Relaxed crystal structures

TaI5 (P-1), relaxed in r2SCAN+rVV10:
{"group": "P-1", "cell": {"a": 7.047, "b": 10.684, "c": 7.663, "alpha": 96.15, "beta": 116.32, "gamma": 109.09}, "sites": [["Ta", "2i", 0.1159, 0.2218, 0.0011], ["I", "2i", 0.2921, 0.0452, 0.2332], ["I", "2i", 0.5152, 0.4395, 0.2527], ["I", "2i", 0.1207, 0.6639, 0.2523], ["I", "2i", 0.9363, 0.2506, 0.244], ["I", "2i", 0.7246, 0.8501, 0.237]]}

TaI4Br (P-1), relaxed in r2SCAN+rVV10:
{"group": "P-1", "cell": {"a": 7.012, "b": 10.434, "c": 7.623, "alpha": 96.55, "beta": 116.24, "gamma": 109}, "sites": [["Ta", "2i", 0.113, 0.2134, -0.0001], ["Br", "2i", 0.2659, 0.0437, 0.2138], ["I", "2i", 0.512, 0.439, 0.2501], ["I", "2i", 0.1299, 0.6757, 0.2606], ["I", "2i", 0.9353, 0.251, 0.2437], ["I", "2i", 0.7224, 0.859, 0.2365]]}

TaI4Br (P-1), relaxed in r2SCAN+rVV10:
{"group": "P-1", "cell": {"a": 6.913, "b": 10.677, "c": 7.576, "alpha": 96.77, "beta": 115.89, "gamma": 108.97}, "sites": [["Ta", "2i", 0.1184, 0.222, 0.0046], ["I", "2i", 0.2992, 0.0451, 0.2323], ["I", "2i", 0.5261, 0.4398, 0.2569], ["I", "2i", 0.1209, 0.6629, 0.2478], ["Br", "2i", 0.9533, 0.2477, 0.2329], ["I", "2i", 0.7263, 0.852, 0.2432]]}

TaI3Br2 (P-1), relaxed in r2SCAN+rVV10:
{"group": "P-1", "cell": {"a": 6.547, "b": 10.884, "c": 7.291, "alpha": 99.23, "beta": 113.2, "gamma": 107.55}, "sites": [["Ta", "2i", 0.1146, 0.2157, 0.0051], ["I", "2i", 0.3154, 0.0421, 0.2189], ["I", "2i", 0.5339, 0.4279, 0.2425], ["I", "2i", 0.1438, 0.6706, 0.2313], ["Br", "2i", 0.9705, 0.2471, 0.2697], ["Br", "2i", 0.7605, 0.8599, 0.2549]]}

TaI3Br2 (P-1), relaxed in r2SCAN+rVV10:
{"group": "P-1", "cell": {"a": 6.97, "b": 10.494, "c": 7.441, "alpha": 94.9, "beta": 116.39, "gamma": 111.3}, "sites": [["Ta", "2i", 0.1262, 0.2295, 0.006], ["I", "2i", 0.2985, 0.0459, 0.2411], ["Br", "2i", 0.5058, 0.4346, 0.2559], ["I", "2i", 0.0996, 0.65, 0.2538], ["Br", "2i", 0.9516, 0.2457, 0.2297], ["I", "2i", 0.707, 0.8385, 0.233]]}

TaI3Cl2 (P-1), relaxed in r2SCAN+rVV10:
{"group": "P-1", "cell": {"a": 6.641, "b": 10.437, "c": 8.19, "alpha": 93.7, "beta": 125.25, "gamma": 107.77}, "sites": [["Ta", "2i", 0.1074, 0.2281, 0.0141], ["I", "2i", 0.3629, 0.0489, 0.2368], ["I", "2i", 0.5823, 0.4462, 0.2894], ["Cl", "2i", 0.1585, 0.6678, 0.1975], ["Cl", "2i", 0.9746, 0.2344, 0.2201], ["I", "2i", 0.7901, 0.8347, 0.2481]]}

TaI3Br2 (P-1), relaxed in r2SCAN+rVV10:
{"group": "P-1", "cell": {"a": 6.895, "b": 10.364, "c": 7.477, "alpha": 96.11, "beta": 117.11, "gamma": 107.83}, "sites": [["Ta", "2i", 0.1078, 0.2246, -0.0047], ["I", "2i", 0.303, 0.0472, 0.2424], ["I", "2i", 0.5118, 0.4455, 0.2499], ["Br", "2i", 0.1196, 0.6681, 0.2476], ["I", "2i", 0.9275, 0.254, 0.2443], ["Br", "2i", 0.7474, 0.8495, 0.229]]}
